Relaxed structures from a DFT study of Y on Zn's site in Zn2SnO4 (P4122)

They can include metastable forms and reference structures, such as a clean host or a free molecule. Learned potentials proposed many of the starting structures, and made any amorphous part.

A periodic cell (O64Sn16YZn31, net moment 1 μB), relaxed in DD-RSH-CAM:
112
Lattice="6.133 6.133 -8.6148 6.133 -6.133 -8.6148 -6.133 6.133 -8.6148" pbc="T T T"
Zn 4.66 6.098 -23.719
O 4.543 3.2 -21.646
O 4.565 6.043 -21.594
Zn 6.101 4.657 -21.514
O 7.729 3.167 -21.423
Zn 4.56 7.68 -20.453
O 2.929 4.541 -19.487
Sn 7.573 3.049 -19.373
O 6.216 4.537 -19.423
O 2.929 1.589 -19.315
O 6.212 1.569 -19.335
O 9.057 1.577 -19.287
O 2.929 7.725 -19.282
Zn 4.578 4.585 -18.308
O 1.587 0.104 -17.25
O 7.706 0.076 -17.283
Sn 3.099 1.445 -17.297
O 1.604 2.917 -17.333
O 7.714 2.92 -17.331
O 1.579 6.225 -17.287
O 1.595 9.059 -17.338
O 4.566 0.08 -17.194
O 10.673 0.08 -17.195
Zn 6.143 1.382 -17.229
Sn 9.186 1.437 -17.245
O 4.556 6.22 -17.181
Sn 3.069 7.581 -17.233
O 4.551 2.933 -17.138
Zn 1.544 4.6 -16.179
Zn 7.675 4.585 -16.167
Zn 1.55 10.689 -16.167
O -0.192 1.565 -15.188
O 3.273 1.57 -15.238
O 9.304 1.592 -15.195
O 3.211 7.717 -15.182
Zn 4.761 -0.016 -15.088
O 6.049 1.579 -15.129
Sn 4.72 3.086 -15.094
Zn -1.383 6.134 -15.08
Zn 4.744 6.147 -15.08
O -0.083 7.708 -15.131
Sn -1.443 9.196 -15.084
O 3.195 -1.601 -14.955
O 9.337 -1.593 -14.972
O -0.09 4.513 -15.032
O 3.18 4.498 -14.964
O 6.05 4.574 -15.024
O -0.087 10.696 -15.025
Y 1.538 1.534 -14.002
Zn 7.675 1.551 -13.996
Zn 1.554 7.672 -14.008
O 4.565 -2.957 -13.026
O 4.517 -0.092 -12.973
O -1.597 3.193 -13.049
O 4.503 3.177 -13.04
O -1.577 6.041 -12.987
O 4.576 6.048 -12.981
Sn 3.094 -1.527 -12.895
Zn 6.138 -1.387 -12.924
Sn 9.199 -1.446 -12.919
O 7.711 -0.086 -12.873
Sn 3.089 4.716 -12.91
Zn 6.15 4.742 -12.924
Zn -0.013 4.758 -12.915
O 1.581 6.045 -12.875
O 7.729 -2.926 -12.823
O 1.569 -0.195 -12.815
O 7.72 3.208 -12.822
O 1.573 3.27 -12.766
Zn -1.541 7.677 -11.864
Zn 4.602 1.541 -11.826
Zn 4.588 7.671 -11.838
O 2.932 -1.62 -10.857
O -3.204 4.543 -10.874
O 2.936 4.548 -10.866
Sn 7.581 -3.063 -10.777
O 6.221 -1.579 -10.824
Zn 7.532 -0.002 -10.77
O 0.106 1.584 -10.753
Sn 7.584 3.065 -10.772
O 0.084 4.564 -10.81
O 6.224 4.554 -10.824
Zn 1.387 6.14 -10.776
O 6.228 -4.56 -10.723
Zn 1.387 -0.029 -10.722
O 2.921 1.602 -10.671
O 6.228 1.576 -10.718
Sn 1.448 3.096 -10.707
Zn 4.587 -1.549 -9.695
Zn -1.553 4.577 -9.695
Zn 4.588 4.574 -9.696
Zn 6.106 -4.747 -8.668
O 1.576 0.091 -8.667
O 1.592 2.927 -8.688
O 4.557 0.085 -8.565
Zn -0.003 1.393 -8.615
Sn 3.072 1.444 -8.614
Zn 6.135 1.397 -8.62
O 4.517 -3.204 -8.533
O -1.588 2.926 -8.516
O 4.544 2.926 -8.517
Zn 1.547 4.588 -7.525
O 3.211 1.594 -6.567
Sn 4.609 -3.043 -6.495
O -0.081 1.581 -6.518
Sn -1.443 3.061 -6.469
O 3.179 -1.572 -6.363
O -0.09 4.553 -6.403
Zn 1.554 1.551 -5.388
Sn 3.064 -1.446 -4.307
O 1.584 -0.084 -4.257
Zn 1.396 -0.007 -2.159
